Relaxed structures: amorphous Sn80Si12Al8 oxide

A learned potential made each cell by melting and quenching, and DFT then relaxed it at 0 K.

A cell of the glass, with its volume free (Al2O65Si4Sn27), relaxed in r2SCAN+rVV10:
98
Lattice="10.7036 0 0 0 10.7036 0 0 0 10.7036" pbc="T T T"
O 7.622 5.043 0.029
Sn 10.022 8.355 0.041
O 5.233 3.258 0.077
O 6.558 9.202 0.074
O 9.209 10.131 0.317
O 3.85 10.654 0.447
O 5.169 6.156 0.602
O 0.831 9.453 0.859
Sn 2.777 9.127 1.047
O 2.695 2.512 1.096
O 8.859 1.627 1.248
Sn 4.518 1.642 1.29
Sn 9.285 3.657 1.302
O 2.448 7.082 1.261
O 8.437 7.603 1.279
O 6.397 1.043 1.451
Sn 6.021 4.569 1.502
Sn 10.483 0.418 1.567
O 0.296 2.755 1.859
O 9.771 5.297 2.132
O 7.526 3.475 2.298
Si 1.744 2.408 2.44
O 1.533 0.752 2.584
O 4.805 3.359 2.571
Sn 8.736 6.62 3.038
O 2.678 8.962 3.031
O 6.668 5.976 3.058
O 9.574 10.211 3.051
O 4.102 0.888 3.244
Sn 7.48 1.559 3.186
Sn 1.976 6.867 3.193
O 3.795 6.197 3.546
O 0.12 7.679 3.464
O 1.159 5.101 3.559
O 6.841 10.468 3.666
O 2.349 2.886 3.823
O 9.083 2.112 4.157
Sn 2.587 10.605 4.285
Sn 4.242 2.635 4.389
O 8.326 7.955 4.484
Sn 10.182 9.2 4.637
O 6.272 2.532 4.679
Sn 5.344 6.237 4.67
O 9.592 5.541 4.901
Si 0.424 4.82 4.976
O 0.724 0.076 5.123
O 5.351 8.318 5.111
Sn 6.992 9.582 5.371
O 2.742 8.993 5.513
O 0.287 3.336 5.566
O 3.451 1.23 5.727
O 4.514 4.293 5.678
Sn 10.006 1.636 5.813
O 6.955 5.592 5.773
O 8.948 10.383 5.941
O 1.34 5.715 6.011
Si 4.04 8.37 6.184
Sn 6.525 3.669 6.316
Sn 8.68 6.625 6.334
O 4.039 6.755 6.423
O 6.211 0.26 6.536
O 10.179 8.05 6.475
O 7.521 8.246 6.901
O 8.155 2.578 7.048
Sn 2.832 5.282 7.205
O 5.482 2.38 7.541
O 4.37 9.303 7.46
Sn 4.05 0.788 7.594
O 10.56 1.204 7.659
Sn 9.099 9.249 7.792
Al 6.934 1.174 7.906
O 9.325 5.393 7.922
O 2.284 0.089 8.168
O 1.378 3.919 8.15
O 6.517 4.457 8.25
O 2.035 6.562 8.6
O 7.999 10.634 8.636
Si 0.788 0.329 8.653
O 4.055 4.926 8.772
Sn 8.271 3.858 8.934
O 0.062 9.571 8.89
O 5.482 0.365 9.046
O 3.578 2.315 8.983
Al 5.06 3.46 9.016
O 5.878 7.295 8.955
Sn 0.393 5.449 9.147
O 8.715 7.841 9.278
Sn 5.172 9.107 9.328
O 7.392 2.126 9.523
Sn 1.923 2.879 9.878
O 9.967 3.786 10.04
O 0.803 1.205 10.092
O 3.532 8.272 10.076
Sn 3.332 6.21 10.295
Sn 7.123 7.105 10.468
Sn 7.521 0.367 10.632
O 1.9 4.73 10.623
O 0.118 6.632 10.64

A cell of the glass, with its volume free (Al4O68Si4Sn27), relaxed in r2SCAN+rVV10:
103
Lattice="10.9116 0 0 0 10.9116 0 0 0 10.9116" pbc="T T T"
Si 9.976 4.401 0.046
O 2.244 8.352 0.14
O 2.689 10.889 0.057
O 2.448 5.327 0.263
Si 6.055 2.1 0.38
Sn 4.071 9.451 0.395
Sn 0.912 9.882 0.415
Sn 8.975 1.195 0.526
O 0.126 0.836 0.552
O 2.365 2.577 0.568
Si 6.093 6.669 0.597
Sn 1.03 6.8 0.684
O 9.774 2.994 0.842
O 4.753 7.553 0.978
O 10.565 8.284 1.05
O 5.412 3.42 1.12
O 10.693 5.349 1.127
O 5.772 10.075 1.109
O 7.103 1.331 1.426
Sn 3.262 4.024 1.666
O 8.976 10.443 1.699
Sn 1 1.947 2.012
O 6.759 6.111 2.005
Sn 7.15 10.106 2.416
O 3.344 9.323 2.484
O 0.734 10.002 2.526
O 4.309 5.464 2.556
O 1.821 6.777 2.589
Al 9.984 9.096 2.646
Sn 3.781 7.38 2.775
O 7.94 3.657 2.882
Sn 6.073 4.29 2.894
O 8.152 8.344 2.909
O 2.551 1.03 2.989
O 1.706 3.597 2.987
O 4.392 3.153 3.299
O 10.447 1.928 3.411
Al 7.096 7.057 3.596
Al 2.177 10.287 3.563
O 5.562 7.98 3.653
O 10.483 7.834 4.105
O 9.467 10.087 4.177
O 6.415 10.488 4.247
Sn 9.248 3.461 4.296
Sn 3.964 1.619 4.422
O 6.54 5.51 4.436
Sn 1.095 6.647 4.478
O 10.84 4.959 4.558
O 3.139 7.757 4.702
O 3.587 10.57 4.873
O 8.442 1.684 5.046
O 2.635 5.241 4.957
Sn 4.97 9.197 5.13
O 1.145 10.734 5.092
Sn 10.228 0.729 5.206
Sn 1.44 3.675 5.213
O 5.578 2.031 5.404
O 7.694 7.367 5.423
Sn 9.202 8.626 5.518
O 2.554 2.111 5.782
O 10.645 2.759 5.827
Sn 6.936 0.752 6.003
O 8.552 4.329 5.995
Sn 7.031 5.555 6.424
Sn 3.485 6.447 6.374
O 1.464 6.958 6.516
O 8.489 10.352 6.511
O 4.942 7.821 6.6
O 5.003 5.083 6.657
O 5.784 10.127 6.757
Sn 1.895 0.365 7.002
O 10.771 0.518 7.232
O 10.317 8.639 7.153
O 1.145 4.344 7.297
Sn 10.058 4.174 7.538
O 2.447 9.423 7.463
O 9.183 6.004 7.754
O 6.854 1.398 7.865
O 6.776 4.065 8.139
Sn 1.11 8.159 8.143
O 6.538 6.618 8.201
Sn 6.01 8.706 8.186
Sn 9.49 10.229 8.33
O 9.065 2.739 8.381
O 3.338 6.133 8.401
O 8.04 8.689 8.549
O 2.387 1.345 8.581
Si 7.477 2.645 8.616
Sn 5.02 4.917 8.753
Sn 1.929 4.812 9.203
O 3.581 3.599 9.292
O 0.807 6.651 9.436
Sn 8.267 6.762 9.358
O 4.641 9.081 9.443
O 0.184 9.526 9.431
O 0.054 4.109 9.636
O 8.636 0.314 9.75
Al 3.163 1.587 10.115
O 7.21 2.587 10.228
O 8.639 5.11 10.389
O 4.859 1.375 10.539
O 5.61 5.5 10.527
O 7.196 7.614 10.799

A cell of the glass, with its volume free (Al2O65Si4Sn27), relaxed in r2SCAN+rVV10:
98
Lattice="10.6135 0 0 0 10.6135 0 0 0 10.6135" pbc="T T T"
Sn 10.259 5.389 0.048
O 5.573 1.881 0.322
Si 8.461 8.165 0.284
O 7.251 9.332 0.332
O 1.148 9.828 0.315
Sn 6.884 3.529 0.465
Sn 2.545 3.702 0.464
O 4.981 7.442 0.485
O 2.572 1.589 0.637
Sn 0.619 1.087 0.803
O 9.174 0.6 0.896
O 8.598 4.559 0.876
Si 0.714 8.457 1.007
O 2.671 5.558 1.248
O 0.636 3.383 1.281
O 9.685 8.591 1.393
O 4.653 10.095 1.359
O 7.584 7.293 1.487
O 6.25 4.949 1.795
Sn 4.178 1.302 1.935
Sn 5.934 8.711 1.885
O 3.917 3.345 1.967
Sn 4.435 5.706 2.049
O 10.343 5.942 2.003
O 7.423 2.456 2.082
O 1.485 8.131 2.365
Sn 8.18 5.701 2.563
Sn 9.021 10.296 2.727
O 0.244 0.827 2.778
Sn 0.49 4.35 3.096
O 5.088 7.324 3.143
O 7.303 9.425 3.182
O 3.064 0.489 3.535
O 5.581 1.26 3.49
Si 7.022 2.085 3.557
O 9.198 4.188 3.679
O 4.313 5.046 3.986
O 8.292 1.127 4.103
O 1.562 3.025 4.112
O 1.607 5.732 4.122
Sn 0.685 7.574 4.101
O 10.174 9.412 4.132
O 9.377 6.953 4.2
O 7.249 5.856 4.401
Sn 1.139 0.188 4.497
O 6.915 3.273 4.661
Sn 2.912 4.123 5.02
Sn 4.295 0.754 5.143
Sn 5.347 6.385 5.07
O 1.858 8.838 5.143
O 4.307 2.716 5.451
Sn 8.566 4.612 5.578
Sn 8.365 7.766 5.754
O 6.346 7.898 5.848
O 2.351 0.92 5.926
O 10.438 0.745 6.016
O 10.472 5.056 6.027
Sn 8.392 0.834 6.148
O 6.285 1.092 6.058
O 3.732 6.848 6.11
Al 5.971 2.94 6.164
O 4.371 9.684 6.211
O 5.674 4.806 6.443
O 7.856 9.566 6.649
O 8.286 2.958 6.744
O 10.05 8.013 6.7
Sn 2.818 8.384 6.92
O 2.841 4.42 6.996
O 8.049 6.07 6.967
O 0.562 2.939 7.435
Sn 5.962 9.229 7.389
Sn 1.008 4.972 7.634
Sn 1.348 1.052 7.686
O 1.506 6.96 7.838
O 5.567 2.762 7.896
O 1.417 9.605 7.912
O 8.927 0.814 8.106
Sn 4.682 4.575 8.19
O 3.188 0.764 8.38
Sn 9.438 2.753 8.506
Sn 0.068 8.283 8.535
O 4.259 8.611 8.537
Al 7.7 5.957 8.726
O 6.432 7.44 8.731
O 6.19 0.063 8.815
O 9.404 4.752 8.824
O 4.002 6.125 9.121
Sn 4.71 1.523 9.191
O 6.506 4.804 9.412
O 0.329 1.612 9.508
O 3.747 3.386 9.533
Si 4.915 7.393 9.473
O 9.142 9.142 9.545
O 1.239 4.657 9.664
Sn 7.994 0.289 9.836
O 7.966 2.348 9.841
O 8.765 6.81 9.937
O 0.637 7.359 10.373

A cell of the glass, with its volume free (Al2O65Si4Sn27), relaxed in r2SCAN+rVV10:
98
Lattice="10.6303 0 0 0 10.6303 0 0 0 10.6303" pbc="T T T"
Sn 0.677 4.278 0.108
O 8.878 10.224 0.085
Sn 10.128 1.277 0.224
O 3.6 1.442 0.335
O 4.656 6.676 0.784
O 2.55 3.648 0.94
O 6.629 4.692 0.929
O 1.047 6.102 0.88
O 6.834 8.811 1.021
O 3.976 9.748 1.05
O 1.086 0.273 1.214
O 0.034 2.884 1.41
O 6.427 0.96 1.507
Sn 7.318 2.877 1.626
Sn 6.469 6.786 1.594
Sn 3.439 7.906 1.649
Sn 10.381 7.311 1.865
Sn 7.99 10.134 2.012
Sn 4.48 0.755 2.128
O 8.926 1.309 2.135
O 8.388 6.825 2.215
O 1.631 8.127 2.505
Si 2.836 3.65 2.555
O 9.828 9.171 2.571
O 8.646 3.948 2.781
O 3.973 4.775 2.828
O 5.044 8.03 2.943
O 5.973 3.042 3.091
Sn 1.012 9.991 3.076
O 3.438 2.246 3.163
Sn 10.096 2.635 3.344
O 1.477 3.938 3.388
O 2.908 10.462 3.407
O 6.402 5.687 3.451
O 10.399 6.159 3.573
Si 5.326 4.406 3.669
Sn 8.473 5.653 3.929
O 7.424 9.664 3.9
O 5.23 0.302 4.035
O 0.259 0.953 4.086
Sn 5.53 8.92 4.647
O 8.443 1.87 4.716
O 2.639 6.513 4.745
Sn 1.088 5.289 4.919
O 10.204 3.866 4.99
Sn 3.541 0.865 5.091
O 5.037 4.404 5.246
O 1.093 9.416 5.163
O 7.988 7.132 5.356
Sn 7.731 0.24 5.577
O 7.748 4.579 5.585
O 5.135 7.335 5.737
Al 0.314 0.297 5.813
O 3.712 9.446 5.898
Sn 2.237 7.973 5.993
Sn 6.235 5.81 6.096
O 0.363 6.861 6.131
O 9.402 9.859 6.112
O 1.891 1.234 6.153
Sn 8.856 3.061 6.319
O 6.399 9.686 6.374
O 1.939 4.237 6.493
O 4.722 1.285 6.637
Sn 9.332 7.843 6.778
O 10.268 1.618 6.876
O 7.57 1.731 7.167
Sn 1.248 2.58 7.617
O 9.865 4.03 7.735
Sn 4.712 10.204 7.689
O 5.225 5.373 7.756
O 2.639 7.08 7.782
Sn 3.184 5.069 7.916
O 8.568 6.348 7.902
O 0.127 8.409 8.233
O 2.987 3.005 8.496
O 2.913 10.55 8.504
O 5.091 8.463 8.59
O 8.439 8.995 8.579
O 7.453 4.154 8.657
Si 8.91 4.974 8.685
Sn 6.932 1.997 9.021
O 1.367 5.224 9.033
O 6.169 0.161 9.131
Sn 1.224 7.162 9.427
O 0.261 10.557 9.433
Si 9.81 9.285 9.524
O 0.61 2.535 9.599
Sn 6.706 8.777 9.618
Sn 5.876 5.098 9.709
O 3.884 4.901 9.824
O 5.473 2.974 9.889
O 6.919 6.789 10.096
Al 3.671 3.054 10.169
O 9.526 5.064 10.164
O 8.299 2.299 10.449
Sn 2.463 10.422 10.379
O 10.212 8.011 10.544
O 2.375 8.352 10.47

A cell of the glass, with its volume free (Al4O66Si4Sn26), relaxed in r2SCAN+rVV10:
100
Lattice="10.703 0 0 0 10.703 0 0 0 10.703" pbc="T T T"
Al 0.659 2.032 0.313
O 1.424 3.666 0.343
O 3.824 5.508 0.317
O 8.646 10.154 0.493
O 2.95 8.48 0.617
O 0.518 10.7 0.624
O 4.153 2.269 0.683
Sn 5.943 5.622 0.807
O 7.445 3.906 1.043
Sn 0.347 5.235 1.1
Sn 3.266 3.915 1.39
O 2.709 0.182 1.543
O 10.032 6.809 1.6
O 6.913 8.991 1.752
O 5.216 7.292 2.026
O 0.369 1.993 2.079
O 6.088 1.251 2.242
O 5.147 4.368 2.19
Al 3.776 8.305 2.231
Sn 7.821 0.09 2.313
O 1.888 4.991 2.503
O 7.272 6.197 2.497
O 9.821 4.33 2.592
Sn 0.947 10.547 2.594
Sn 6.692 3.141 2.713
Sn 3.992 0.99 2.846
O 8.528 2.151 2.909
Si 6.69 7.719 2.852
O 3.172 2.828 3.149
Si 10.058 2.776 3.104
O 9.714 0.022 3.158
O 2.616 7.552 3.224
O 4.519 9.732 3.157
Sn 9.176 6.251 3.318
O 8.408 8.111 3.521
O 0.528 8.837 3.721
O 2.19 0.365 4.1
Sn 1.912 4.05 4.316
O 7.451 10.411 4.273
O 0.336 2.854 4.398
O 0.12 6.461 4.383
Si 1.483 7.411 4.355
O 6.077 7.979 4.411
O 6.379 3.38 4.59
Sn 9.433 9.444 4.67
O 4.796 1.159 4.791
Sn 5.571 9.949 4.949
O 7.965 5.919 4.998
O 2.234 5.824 5.23
O 9.088 3.465 5.684
O 1.921 8.162 5.768
Sn 2.137 10.15 5.889
O 2.681 3.386 6.035
Sn 7.354 4.311 6.054
Sn 7.123 7.408 6.148
O 0.067 10.095 6.172
O 8.917 8.314 6.271
O 4.083 9.64 6.303
Sn 4.361 2.359 6.4
O 8.281 1.128 6.558
O 6.568 9.486 6.702
O 5.462 4.093 6.797
Si 9.226 2.401 6.903
O 5.266 7.227 6.934
O 2.647 1.024 6.996
Al 1.879 5.94 6.965
O 10.65 1.944 7.43
O 7.357 5.84 7.497
O 0.502 7.034 7.503
O 5.549 1.3 7.613
Sn 10.25 8.861 7.744
O 0.885 4.574 7.788
Sn 1.712 2.628 7.923
Sn 7.239 0.282 8.017
O 8.344 3.304 8.018
O 3.213 5.88 8.125
Sn 4.775 8.891 8.14
Sn 5.301 5.581 8.212
O 3.678 3.01 8.405
O 8.96 10.241 8.639
O 2.818 8.655 8.68
Sn 10.302 5.89 8.868
O 9.261 7.673 9.147
O 6.49 9.434 9.214
O 0.569 9.813 9.155
O 4.984 7.227 9.503
O 4.188 10.674 9.527
Sn 4.871 1.887 9.576
O 1.721 1.503 9.678
O 5.977 4.326 9.691
O 6.903 1.558 9.782
Sn 2.975 6.975 9.9
Sn 8.101 3.231 9.999
Al 9.914 0.058 10.058
O 9.618 4.649 10.222
O 1.085 6.339 10.215
Sn 2.333 10.193 10.167
O 9.699 1.871 10.306
O 7.335 6.592 10.525
Sn 7.755 8.467 10.46

A cell of the glass, with its volume free (Al2O65Si4Sn27), relaxed in r2SCAN+rVV10:
98
Lattice="10.7791 0 0 0 10.7791 0 0 0 10.7791" pbc="T T T"
O 5.793 4.338 0.241
Sn 3.993 8.085 0.156
O 8.144 1.773 0.287
O 10.277 10.62 0.284
O 9.068 5.183 0.692
O 7.588 9.986 0.792
Si 0.781 0.67 0.996
Sn 9.468 3.265 1.016
O 0.637 4.411 1.218
O 3.66 6.496 1.207
O 0.375 8.045 1.26
Sn 9.292 8.962 1.281
O 0.044 1.957 1.759
O 6.692 5.912 1.863
Sn 10.583 6.131 1.912
O 3.504 9.153 1.899
Sn 7.54 0.83 2.032
Sn 4.837 5.102 1.999
O 2.723 2.089 2.318
O 1.132 10.56 2.309
O 8.94 7.294 2.392
O 8.142 2.73 2.554
O 5.736 0.459 2.828
O 9.101 10.531 2.826
Sn 1.373 3.475 2.876
O 3.106 4.618 2.905
Sn 1.672 8.637 2.908
O 6.492 8.588 3.013
O 5.447 3.279 3.084
O 1.244 6.663 3.28
Sn 4.232 1.672 3.415
O 10.282 4.634 3.405
Sn 7.133 6.837 3.592
Sn 4.736 9.152 3.582
O 5.047 6.104 3.85
Sn 10.626 0.262 4.088
O 7.827 5.051 4.211
O 3.145 8.03 4.235
O 0.782 2.067 4.325
Sn 7.055 3.284 4.274
O 3.608 10.682 4.307
Sn 2.946 6.017 4.415
O 0.538 9.257 4.431
O 7.893 1.657 4.865
O 1.713 4.396 4.887
O 8.705 7.316 4.894
Sn 9.668 5.535 5.061
O 3.884 2.114 5.419
O 5.192 9.082 5.611
O 7.926 9.816 5.706
Sn 2 2.758 5.938
O 9.986 0.548 6.028
O 6.022 3.623 6.064
O 0.296 6.386 6.116
O 6.56 6.613 6.156
O 1.806 0.682 6.432
O 3.294 6.325 6.444
Sn 3.964 10.671 6.365
Sn 7.788 0.74 6.634
O 8.775 4.474 6.581
Sn 7.93 8.133 6.589
O 5.778 0.954 6.668
Sn 4.853 7.574 6.941
Si 0.341 0.932 7.126
Al 4.853 2.511 7.082
O 0.396 2.636 7.227
O 3.276 3.617 7.241
Sn 6.763 4.903 7.395
O 3.426 9.042 7.463
Si 10.671 6.782 7.65
O 9.077 7.096 7.768
O 8.542 2.098 7.972
O 6.413 8.479 7.954
O 3.782 1.077 8.072
O 0.662 8.089 8.111
O 5.177 5.898 8.194
Sn 9.73 3.852 8.265
Sn 3.242 5.261 8.363
O 0.052 0.273 8.528
O 0.244 5.398 8.505
O 5.638 3.255 8.553
Al 2.203 8.505 8.625
O 7.959 10.44 8.693
O 7.907 4.928 9.053
O 3.013 7.046 9.238
Sn 9.245 0.924 9.577
Sn 6.898 9.113 9.823
O 10.167 2.824 9.912
O 3.457 4.066 9.919
Sn 3.583 0.46 9.972
Si 4.919 3.345 10.041
O 2.565 9.413 10.079
O 5.044 9.824 10.287
O 5.896 7.411 10.439
O 8.453 7.836 10.464
O 1.874 1.13 10.716
O 4.776 1.878 10.721
Sn 7.368 6.018 10.747
